Relaxed structures: P3221 SiO2(10-10) on I-42d CaGeN2(100)

3 cells of SiO2(10-10) on 2 of CaGeN2(100), with [0001] along [010]; the film is strained by +1.0% and −3.3% in the plane and +0.4% along its normal. The learned potential PET-MAD placed the film on the substrate, for up to three pairs of terminations. DFT then relaxed up to 6 Å on each side of the interface, with the rest of the substrate held and the rest of the film rigid, and the same atoms of each slab alone.

The interface (28 Ca, 28 Ge, 56 N, 90 O and 45 Si atoms), relaxed in r2SCAN+rVV10:
247
Lattice="5.4352 0 0 0 14.1338 0 0 0 53.76" pbc="T T F"
N 3.27 0.065 6.754
N 1.674 2.83 6.774
N 3.27 7.132 6.754
N 1.674 9.897 6.774
Ca 2.936 5.045 7.49
Ca 2.936 12.112 7.49
Ca 5.422 0.143 7.557
Ge 2.791 1.562 7.59
Ca 5.422 7.21 7.557
Ge 2.791 8.629 7.59
Ge 0.416 3.284 7.93
Ge 0.416 10.351 7.93
N 4.254 2.614 8.413
N 4.254 9.681 8.413
N 0.994 4.641 8.973
N 0.994 11.708 8.973
N 1.845 1.238 9.208
N 1.845 8.305 9.208
N 4.075 6.224 9.458
N 4.075 13.291 9.458
Ca 2.703 3.447 10.32
Ca 2.703 10.514 10.32
Ge 2.692 0.031 10.378
Ge 5.404 5.347 10.4
Ge 2.692 7.098 10.378
Ge 5.404 12.414 10.4
Ca 5.397 1.644 10.496
Ca 5.397 8.711 10.496
N 1.315 6.245 11.313
N 1.315 13.311 11.313
N 4.502 4.351 11.7
N 4.502 11.418 11.7
N 3.622 0.808 11.808
N 3.622 7.875 11.808
N 1.359 2.65 12.181
N 1.359 9.717 12.181
Ca 0 0 13.109
Ge 2.718 1.767 13.109
Ge 0 3.533 13.109
Ca 2.718 5.3 13.109
Ca 0 7.067 13.109
Ge 2.718 8.834 13.109
Ge 0 10.6 13.109
Ca 2.718 12.367 13.109
N 4.076 2.65 14.038
N 4.076 9.717 14.038
N 1.789 0.883 14.468
N 0.928 4.417 14.468
N 1.789 7.95 14.468
N 0.928 11.484 14.468
N 4.076 6.184 14.898
N 4.076 13.25 14.898
Ge 2.718 0 15.827
Ca 0 1.767 15.827
Ca 2.718 3.533 15.827
Ge 0 5.3 15.827
Ge 2.718 7.067 15.827
Ca 0 8.834 15.827
Ca 2.718 10.6 15.827
Ge 0 12.367 15.827
N 1.359 6.184 16.755
N 1.359 13.25 16.755
N 3.646 0.883 17.186
N 4.507 4.417 17.186
N 3.646 7.95 17.186
N 4.507 11.484 17.186
N 1.359 2.65 17.616
N 1.359 9.717 17.616
Ca 0 0 18.544
Ge 2.718 1.767 18.544
Ge 0 3.533 18.544
Ca 2.718 5.3 18.544
Ca 0 7.067 18.544
Ge 2.718 8.834 18.544
Ge 0 10.6 18.544
Ca 2.718 12.367 18.544
N 4.076 2.65 19.473
N 4.076 9.717 19.473
N 1.788 0.815 19.848
N 0.944 4.407 19.881
N 1.811 7.893 19.856
N 0.947 11.393 20.002
N 4.091 6.154 20.284
N 4.064 13.081 20.396
Ca 2.825 3.76 21.156
Ge 0.081 5.384 21.211
Ge 2.782 7.096 21.225
Ca 0.114 8.89 21.217
Ge 2.725 14.104 21.214
Ca 0.082 1.92 21.258
Ca 2.826 10.667 21.395
Ge 0.051 12.347 21.375
N 1.422 6.231 22.16
N 1.395 13.29 22.25
N 3.655 0.963 22.438
N 4.568 4.5 22.517
N 3.777 8.034 22.493
N 4.609 11.442 22.836
N 1.646 3.202 23.08
N 1.417 9.5 23.167
Ge 2.924 1.981 23.794
Ge 0.014 3.63 23.844
Ca 2.758 5.116 23.962
Ge 2.816 8.585 23.95
Ca 0.167 0.41 24.137
Ca 0.031 7.079 24.06
Ge 0.14 10.458 24.051
Ca 2.907 12.892 24.162
N 4.508 2.381 24.592
N 2.178 7.137 24.924
N 4.355 9.319 25.01
N 2.009 1.202 25.123
O 1.327 11.377 25.189
O 4.95 5.021 25.274
O 4.549 13.459 25.627
O 2.745 3.716 26.25
Si 2.332 2.085 26.527
Si 2.262 7.108 26.615
Si 4.062 4.647 26.651
Si 3.928 9.484 26.7
Si 1.931 11.664 26.692
O 2.308 13.226 26.748
O 3.391 10.991 26.935
O 2.588 8.645 26.976
Si 3.806 13.911 26.97
O 3.436 6.084 27.086
O 3.571 1.349 27.298
O 0.939 6.8 27.524
O 1.091 2.101 27.587
O 4.963 8.95 27.801
O 0.83 11.37 27.795
O 4.814 4.035 27.906
O 4.532 13.359 28.3
Si 0.395 3.048 28.689
Si 0.345 7.832 28.653
Si 0.293 12.462 28.863
O 1.531 3.998 29.348
O 1.514 8.646 29.398
O 1.492 13.407 29.379
O 4.968 6.998 29.783
O 5.068 2.242 29.875
O 5.157 11.541 30.035
O 2.661 1.349 30.526
O 2.656 6.057 30.543
O 2.67 10.766 30.495
Si 2.087 4.568 30.742
Si 2.087 9.28 30.749
Si 2.089 13.998 30.749
Si 3.924 2.223 31.039
Si 3.924 6.934 31.039
Si 3.924 11.645 31.039
O 3.34 3.704 31.265
O 3.34 8.415 31.265
O 3.34 13.127 31.265
O 0.904 4.552 31.841
O 0.904 9.264 31.841
O 0.904 13.975 31.841
O 4.527 1.686 32.433
O 4.527 6.397 32.433
O 4.527 11.108 32.433
Si 0.288 0.764 33.009
Si 0.288 5.475 33.009
Si 0.288 10.187 33.009
O 1.483 1.686 33.586
O 1.483 6.397 33.586
O 1.483 11.108 33.586
O 5.108 4.551 34.178
O 5.108 9.262 34.178
O 5.108 13.974 34.178
O 2.668 3.706 34.754
O 2.668 8.417 34.754
O 2.668 13.128 34.754
Si 2.087 2.223 34.979
Si 2.087 6.934 34.979
Si 2.087 11.645 34.979
Si 3.924 4.578 35.277
Si 3.924 9.289 35.277
Si 3.924 14.001 35.277
O 3.34 1.349 35.503
O 3.34 6.06 35.503
O 3.34 10.771 35.503
O 0.904 2.197 36.08
O 0.904 6.908 36.08
O 0.904 11.619 36.08
O 4.527 4.042 36.671
O 4.527 8.753 36.671
O 4.527 13.464 36.671
Si 0.288 3.12 37.248
Si 0.288 7.831 37.248
Si 0.288 12.542 37.248
O 1.483 4.041 37.825
O 1.483 8.752 37.825
O 1.483 13.464 37.825
O 5.108 2.196 38.416
O 5.108 6.907 38.416
O 5.108 11.618 38.416
O 2.668 1.35 38.993
O 2.668 6.061 38.993
O 2.668 10.773 38.993
Si 2.087 4.578 39.217
Si 2.087 9.29 39.217
Si 2.087 14.001 39.217
Si 3.924 2.223 39.516
Si 3.924 6.934 39.516
Si 3.924 11.645 39.516
O 3.34 3.704 39.742
O 3.34 8.415 39.742
O 3.34 13.127 39.742
O 0.904 4.552 40.318
O 0.904 9.264 40.318
O 0.904 13.975 40.318
O 4.517 1.678 40.911
O 4.517 6.389 40.911
O 4.517 11.101 40.911
Si 0.267 0.747 41.486
Si 0.267 5.458 41.486
Si 0.267 10.169 41.486
O 1.441 1.664 42.111
O 1.441 6.375 42.111
O 1.441 11.087 42.111
O 5.076 4.516 42.637
O 5.076 9.227 42.637
O 5.076 13.938 42.637
O 2.618 3.711 43.239
O 2.618 8.422 43.239
O 2.618 13.133 43.239
Si 2.072 2.214 43.481
Si 2.072 6.925 43.481
Si 2.072 11.636 43.481
Si 3.896 4.561 43.738
Si 3.896 9.273 43.738
Si 3.896 13.984 43.738
O 3.342 1.344 43.971
O 3.342 6.055 43.971
O 3.342 10.766 43.971
O 0.919 2.239 44.627
O 0.919 6.95 44.627
O 0.919 11.661 44.627
O 4.491 3.989 45.126
O 4.491 8.7 45.126
O 4.491 13.411 45.126
Si 0.391 3.316 45.713
Si 0.391 8.027 45.713
Si 0.391 12.738 45.713
O 1.066 3.7 47.003
O 1.066 8.411 47.003
O 1.066 13.123 47.003

The strained slab of P3221 SiO2(10-10) alone (90 O and 45 Si atoms), relaxed in r2SCAN+rVV10:
135
Lattice="5.4352 0 0 0 14.1338 0 0 0 34.56" pbc="T T F"
O 3.227 7.915 6.708
O 5.418 0.609 6.822
O 5.38 3.105 6.785
O 0.191 9.555 6.837
O 3.453 12.533 6.861
O 2.522 3.115 6.974
O 2.599 0.715 7.223
Si 1.26 1.909 7.229
Si 4.29 9.023 7.343
Si 3.985 3.659 7.446
O 3.752 5.353 7.415
Si 4.025 14.108 7.372
Si 2.562 11.543 7.709
Si 3.152 6.754 7.829
O 3.209 10.136 8.003
O 1.174 11.856 8.395
O 4.564 7.776 8.635
O 1.728 6.763 8.662
O 1.078 1.923 8.839
O 4.481 13.514 8.899
O 4.338 3.535 9.063
Si 0.269 12.67 9.544
Si 0.548 7.488 9.57
Si 0.286 2.979 9.713
O 1.344 4.126 10.194
O 1.343 8.765 10.185
O 1.452 13.509 10.219
O 5.044 11.67 10.668
O 5.188 6.788 10.81
O 5.232 2.131 10.982
O 2.673 6.056 11.338
O 2.675 10.743 11.331
O 2.675 1.356 11.35
Si 2.069 4.559 11.565
Si 2.058 9.273 11.56
Si 2.087 14.02 11.593
Si 3.922 2.216 11.879
Si 3.922 6.927 11.879
Si 3.922 11.638 11.879
O 3.338 3.697 12.104
O 3.338 8.409 12.104
O 3.338 13.12 12.104
O 0.902 4.545 12.681
O 0.902 9.257 12.681
O 0.902 13.968 12.681
O 4.525 1.679 13.272
O 4.525 6.39 13.272
O 4.525 11.101 13.272
Si 0.286 0.757 13.849
Si 0.286 5.468 13.849
Si 0.286 10.18 13.849
O 1.482 1.679 14.426
O 1.482 6.39 14.426
O 1.482 11.101 14.426
O 5.106 4.544 15.018
O 5.106 9.255 15.018
O 5.106 13.967 15.018
O 2.666 3.699 15.594
O 2.666 8.41 15.594
O 2.666 13.121 15.594
Si 2.085 2.216 15.818
Si 2.085 6.927 15.818
Si 2.085 11.638 15.818
Si 3.922 4.571 16.117
Si 3.922 9.282 16.117
Si 3.922 13.994 16.117
O 3.338 1.342 16.343
O 3.338 6.053 16.343
O 3.338 10.764 16.343
O 0.902 2.19 16.92
O 0.902 6.901 16.92
O 0.902 11.612 16.92
O 4.525 4.035 17.511
O 4.525 8.746 17.511
O 4.525 13.457 17.511
Si 0.286 3.113 18.087
Si 0.286 7.824 18.087
Si 0.286 12.535 18.087
O 1.482 4.034 18.664
O 1.482 8.745 18.664
O 1.482 13.457 18.664
O 5.106 2.188 19.256
O 5.106 6.9 19.256
O 5.106 11.611 19.256
O 2.666 1.343 19.832
O 2.666 6.054 19.832
O 2.666 10.765 19.832
Si 2.085 4.571 20.057
Si 2.085 9.283 20.057
Si 2.085 13.994 20.057
Si 3.922 2.216 20.356
Si 3.922 6.927 20.356
Si 3.922 11.638 20.356
O 3.338 3.697 20.581
O 3.338 8.409 20.581
O 3.338 13.12 20.581
O 0.902 4.545 21.158
O 0.902 9.257 21.158
O 0.902 13.968 21.158
O 4.515 1.671 21.75
O 4.515 6.383 21.75
O 4.515 11.094 21.75
Si 0.266 0.74 22.325
Si 0.266 5.451 22.325
Si 0.266 10.162 22.325
O 1.439 1.657 22.95
O 1.439 6.368 22.95
O 1.439 11.08 22.95
O 5.074 4.509 23.477
O 5.074 9.22 23.477
O 5.074 13.931 23.477
O 2.616 3.704 24.079
O 2.616 8.415 24.079
O 2.616 13.126 24.079
Si 2.07 2.207 24.321
Si 2.07 6.918 24.321
Si 2.07 11.629 24.321
Si 3.894 4.554 24.578
Si 3.894 9.266 24.578
Si 3.894 13.977 24.578
O 3.34 1.337 24.811
O 3.34 6.048 24.811
O 3.34 10.759 24.811
O 0.917 2.232 25.466
O 0.917 6.943 25.466
O 0.917 11.654 25.466
O 4.489 3.982 25.966
O 4.489 8.693 25.966
O 4.489 13.404 25.966
Si 0.389 3.309 26.553
Si 0.389 8.02 26.553
Si 0.389 12.731 26.553
O 1.065 3.693 27.843
O 1.065 8.404 27.843
O 1.065 13.116 27.843

The interface (28 Ca, 28 Ge, 56 N, 90 O and 45 Si atoms), relaxed in r2SCAN+rVV10:
247
Lattice="5.4352 0 0 0 14.1338 0 0 0 53.76" pbc="T T F"
N 3.27 0.065 7.139
N 3.27 7.132 7.139
N 1.674 2.83 7.158
N 1.674 9.897 7.158
Ca 5.422 0.143 7.941
Ca 2.936 5.045 7.875
Ca 5.422 7.21 7.941
Ca 2.936 12.112 7.875
Ge 2.791 1.562 7.975
Ge 2.791 8.629 7.975
Ge 0.416 3.284 8.315
Ge 0.416 10.351 8.315
N 4.254 2.614 8.798
N 4.254 9.681 8.798
N 0.994 4.641 9.358
N 0.994 11.708 9.358
N 1.845 1.238 9.593
N 1.845 8.305 9.593
N 4.075 6.224 9.843
N 4.075 13.291 9.843
Ca 2.703 3.447 10.705
Ca 2.703 10.514 10.705
Ge 2.692 0.031 10.762
Ge 5.404 5.347 10.785
Ge 2.692 7.098 10.762
Ge 5.404 12.414 10.785
Ca 5.397 1.644 10.881
Ca 5.397 8.711 10.881
N 1.315 6.245 11.698
N 1.315 13.311 11.698
N 4.502 4.351 12.085
N 4.502 11.418 12.085
N 3.622 0.808 12.192
N 3.622 7.875 12.192
N 1.359 2.65 12.565
N 1.359 9.717 12.565
Ca 0 0 13.494
Ge 2.718 1.767 13.494
Ge 0 3.533 13.494
Ca 2.718 5.3 13.494
Ca 0 7.067 13.494
Ge 2.718 8.834 13.494
Ge 0 10.6 13.494
Ca 2.718 12.367 13.494
N 4.076 2.65 14.422
N 4.076 9.717 14.422
N 1.789 0.883 14.853
N 0.928 4.417 14.853
N 1.789 7.95 14.853
N 0.928 11.484 14.853
N 4.076 6.184 15.283
N 4.076 13.25 15.283
Ge 2.718 0 16.211
Ca 0 1.767 16.211
Ca 2.718 3.533 16.211
Ge 0 5.3 16.211
Ge 2.718 7.067 16.211
Ca 0 8.834 16.211
Ca 2.718 10.6 16.211
Ge 0 12.367 16.211
N 1.359 6.184 17.14
N 1.359 13.25 17.14
N 3.646 0.883 17.57
N 4.507 4.417 17.57
N 3.646 7.95 17.57
N 4.507 11.484 17.57
N 1.359 2.65 18
N 1.359 9.717 18
Ca 0 0 18.929
Ge 2.718 1.767 18.929
Ge 0 3.533 18.929
Ca 2.718 5.3 18.929
Ca 0 7.067 18.929
Ge 2.718 8.834 18.929
Ge 0 10.6 18.929
Ca 2.718 12.367 18.929
N 4.076 2.65 19.857
N 4.076 9.717 19.857
N 1.812 7.826 20.19
N 1.808 0.837 20.288
N 0.955 4.312 20.322
N 0.945 11.447 20.325
N 4.125 6.171 20.669
N 4.162 13.332 20.801
Ca 0.033 1.899 21.56
Ge 0.036 5.309 21.604
Ge 2.757 7.036 21.593
Ca 0.102 8.727 21.573
Ge 2.772 0.071 21.71
Ca 2.728 3.442 21.725
Ca 2.828 10.699 21.726
Ge 0.101 12.415 21.673
N 1.365 6.181 22.54
N 1.511 13.192 22.645
N 3.649 8.159 22.756
N 3.585 1.341 22.871
N 4.479 4.405 22.886
N 4.525 11.695 23.134
N 1.458 9.867 23.477
N 1.189 2.495 23.769
Ca 5.322 0.029 24.132
Ge 2.619 8.569 24.241
Ge 5.36 10.483 24.16
Ge 5.157 3.478 24.253
Ge 2.723 1.619 24.531
Ca 2.282 5.235 24.571
Ca 5.265 7.153 24.692
Ca 2.534 11.977 24.879
N 4.126 9.433 25.073
N 2.001 7.313 25.282
N 3.661 3.152 25.35
N 3.206 14.119 25.356
O 5.425 4.891 25.609
O 0.312 11.102 25.95
O 0.187 0.876 26.109
Si 4.281 4.176 26.624
Si 4.62 10.036 26.585
Si 4.241 0.369 26.712
O 3.252 5.347 27.215
O 3.309 10.799 27.2
O 3.276 1.4 27.489
O 5.189 8.888 27.577
O 5.058 3.548 27.869
O 4.697 13.382 27.88
O 2.073 7.693 28.278
O 1.802 12.525 28.347
Si 2.576 6.165 28.508
Si 2.579 11.142 28.626
Si 2.518 1.627 28.847
O 2.082 3.172 28.786
Si 0.838 8.625 28.776
O 1.162 5.473 28.935
Si 0.554 13.437 28.864
Si 0.694 3.933 29.01
O 1.175 0.777 29.101
O 1.474 10.069 29.1
O 3.654 6.2 29.734
O 3.74 11.109 29.739
O 3.634 1.45 29.996
O 0.051 8.054 30.074
O 0.117 12.904 30.329
O 0.01 3.528 30.397
Si 4.334 7.191 30.849
Si 4.367 11.997 30.93
Si 4.305 2.534 30.968
O 3.128 3.488 31.5
O 3.199 8.17 31.492
O 3.164 12.901 31.504
O 4.993 1.645 32.092
O 4.993 6.356 32.092
O 4.993 11.067 32.092
O 1.998 0.799 32.668
O 1.998 5.51 32.668
O 1.998 10.222 32.668
Si 2.579 4.028 32.893
Si 2.579 8.739 32.893
Si 2.579 13.45 32.893
Si 0.743 1.672 33.191
Si 0.743 6.383 33.191
Si 0.743 11.094 33.191
O 1.326 3.153 33.417
O 1.326 7.865 33.417
O 1.326 12.576 33.417
O 3.762 4.002 33.994
O 3.762 8.713 33.994
O 3.762 13.424 33.994
O 0.139 1.135 34.585
O 0.139 5.846 34.585
O 0.139 10.558 34.585
Si 4.378 0.213 35.162
Si 4.378 4.924 35.162
Si 4.378 9.636 35.162
O 3.182 1.135 35.738
O 3.182 5.846 35.738
O 3.182 10.557 35.738
O 4.993 4 36.33
O 4.993 8.712 36.33
O 4.993 13.423 36.33
O 1.998 3.155 36.907
O 1.998 7.866 36.907
O 1.998 12.577 36.907
Si 2.579 1.672 37.131
Si 2.579 6.383 37.131
Si 2.579 11.095 37.131
Si 0.743 4.027 37.43
Si 0.743 8.739 37.43
Si 0.743 13.45 37.43
O 1.326 0.798 37.656
O 1.326 5.509 37.656
O 1.326 10.22 37.656
O 3.762 1.646 38.232
O 3.762 6.357 38.232
O 3.762 11.068 38.232
O 0.139 3.491 38.824
O 0.139 8.202 38.824
O 0.139 12.913 38.824
Si 4.378 2.569 39.4
Si 4.378 7.28 39.4
Si 4.378 11.991 39.4
O 3.182 3.49 39.977
O 3.182 8.202 39.977
O 3.182 12.913 39.977
O 4.993 1.645 40.569
O 4.993 6.356 40.569
O 4.993 11.067 40.569
O 1.998 0.799 41.145
O 1.998 5.51 41.145
O 1.998 10.222 41.145
Si 2.579 4.028 41.37
Si 2.579 8.739 41.37
Si 2.579 13.45 41.37
Si 0.735 1.678 41.669
Si 0.735 6.39 41.669
Si 0.735 11.101 41.669
O 1.327 3.158 41.909
O 1.327 7.869 41.909
O 1.327 12.581 41.909
O 3.801 3.958 42.441
O 3.801 8.669 42.441
O 3.801 13.38 42.441
O 0.065 1.187 43.05
O 0.065 5.899 43.05
O 0.065 10.61 43.05
Si 4.388 0.17 43.63
Si 4.388 4.882 43.63
Si 4.388 9.593 43.63
O 3.095 0.792 44.342
O 3.095 5.503 44.342
O 3.095 10.215 44.342
O 5.211 4.012 44.739
O 5.211 8.723 44.739
O 5.211 13.434 44.739
O 1.884 2.665 45.461
O 1.884 7.376 45.461
O 1.884 12.087 45.461
Si 1.049 3.949 45.649
Si 1.049 8.661 45.649
Si 1.049 13.372 45.649
Si 2.908 1.433 45.877
Si 2.908 6.144 45.877
Si 2.908 10.856 45.877
O 1.706 0.387 46.486
O 1.706 5.098 46.486
O 1.706 9.809 46.486
O 4.207 1.745 46.626
O 4.207 6.456 46.626
O 4.207 11.167 46.626

The strained slab of P3221 SiO2(10-10) alone (90 O and 45 Si atoms), relaxed in r2SCAN+rVV10:
135
Lattice="5.4352 0 0 0 14.1338 0 0 0 34.56" pbc="T T F"
O 4.302 4.37 6.543
O 4.945 0.247 6.625
O 5.06 9.837 6.685
Si 4.371 0.216 8.013
Si 4.142 4.69 8.001
Si 4.422 9.708 8.039
O 3.168 1.097 8.63
O 3.168 10.525 8.634
O 3.143 5.776 8.651
O 4.984 4.021 9.211
O 4.963 8.747 9.232
O 4.946 13.445 9.238
O 2.005 3.153 9.79
O 1.991 7.848 9.798
O 1.984 12.569 9.798
Si 2.565 1.652 10.017
Si 2.563 6.36 10.036
Si 2.567 11.083 10.023
Si 0.73 4.018 10.307
Si 0.733 8.726 10.312
Si 0.721 13.442 10.309
O 1.284 0.804 10.518
O 1.302 10.216 10.534
O 1.292 5.504 10.555
O 3.737 1.619 11.131
O 3.747 6.333 11.135
O 3.751 11.055 11.126
O 0.134 3.454 11.693
O 0.137 8.179 11.705
O 0.139 12.896 11.709
Si 4.372 2.546 12.288
Si 4.377 7.263 12.291
Si 4.378 11.977 12.291
O 3.187 3.48 12.868
O 3.186 8.193 12.868
O 3.185 12.903 12.868
O 4.998 1.634 13.461
O 4.998 6.345 13.461
O 4.998 11.057 13.461
O 2.003 0.789 14.037
O 2.003 5.5 14.037
O 2.003 10.211 14.037
Si 2.584 4.017 14.262
Si 2.584 8.728 14.262
Si 2.584 13.44 14.262
Si 0.748 1.661 14.56
Si 0.748 6.372 14.56
Si 0.748 11.084 14.56
O 1.331 3.143 14.786
O 1.331 7.854 14.786
O 1.331 12.565 14.786
O 3.767 3.991 15.363
O 3.767 8.702 15.363
O 3.767 13.414 15.363
O 0.144 1.124 15.954
O 0.144 5.836 15.954
O 0.144 10.547 15.954
Si 4.383 0.203 16.53
Si 4.383 4.914 16.53
Si 4.383 9.625 16.53
O 3.188 1.124 17.107
O 3.188 5.835 17.107
O 3.188 10.547 17.107
O 4.998 3.99 17.699
O 4.998 8.701 17.699
O 4.998 13.412 17.699
O 2.003 3.144 18.275
O 2.003 7.855 18.275
O 2.003 12.567 18.275
Si 2.584 1.661 18.5
Si 2.584 6.373 18.5
Si 2.584 11.084 18.5
Si 0.748 4.017 18.799
Si 0.748 8.728 18.799
Si 0.748 13.439 18.799
O 1.331 0.787 19.025
O 1.331 5.498 19.025
O 1.331 10.21 19.025
O 3.767 1.635 19.601
O 3.767 6.347 19.601
O 3.767 11.058 19.601
O 0.144 3.48 20.192
O 0.144 8.191 20.192
O 0.144 12.902 20.192
Si 4.383 2.558 20.769
Si 4.383 7.269 20.769
Si 4.383 11.981 20.769
O 3.188 3.48 21.346
O 3.188 8.191 21.346
O 3.188 12.902 21.346
O 4.998 1.634 21.938
O 4.998 6.345 21.938
O 4.998 11.057 21.938
O 2.003 0.789 22.514
O 2.003 5.5 22.514
O 2.003 10.211 22.514
Si 2.584 4.017 22.739
Si 2.584 8.728 22.739
Si 2.584 13.44 22.739
Si 0.74 1.668 23.038
Si 0.74 6.379 23.038
Si 0.74 11.09 23.038
O 1.333 3.147 23.278
O 1.333 7.859 23.278
O 1.333 12.57 23.278
O 3.806 3.947 23.81
O 3.806 8.659 23.81
O 3.806 13.37 23.81
O 0.07 1.177 24.419
O 0.07 5.888 24.419
O 0.07 10.599 24.419
Si 4.393 0.16 24.999
Si 4.393 4.871 24.999
Si 4.393 9.582 24.999
O 3.1 0.782 25.71
O 3.1 5.493 25.71
O 3.1 10.204 25.71
O 5.216 4.001 26.108
O 5.216 8.712 26.108
O 5.216 13.424 26.108
O 1.889 2.654 26.83
O 1.889 7.365 26.83
O 1.889 12.077 26.83
Si 1.054 3.939 27.018
Si 1.054 8.65 27.018
Si 1.054 13.361 27.018
Si 2.913 1.423 27.246
Si 2.913 6.134 27.246
Si 2.913 10.845 27.246
O 1.711 0.376 27.855
O 1.711 5.088 27.855
O 1.711 9.799 27.855
O 4.212 1.734 27.995
O 4.212 6.445 27.995
O 4.212 11.157 27.995
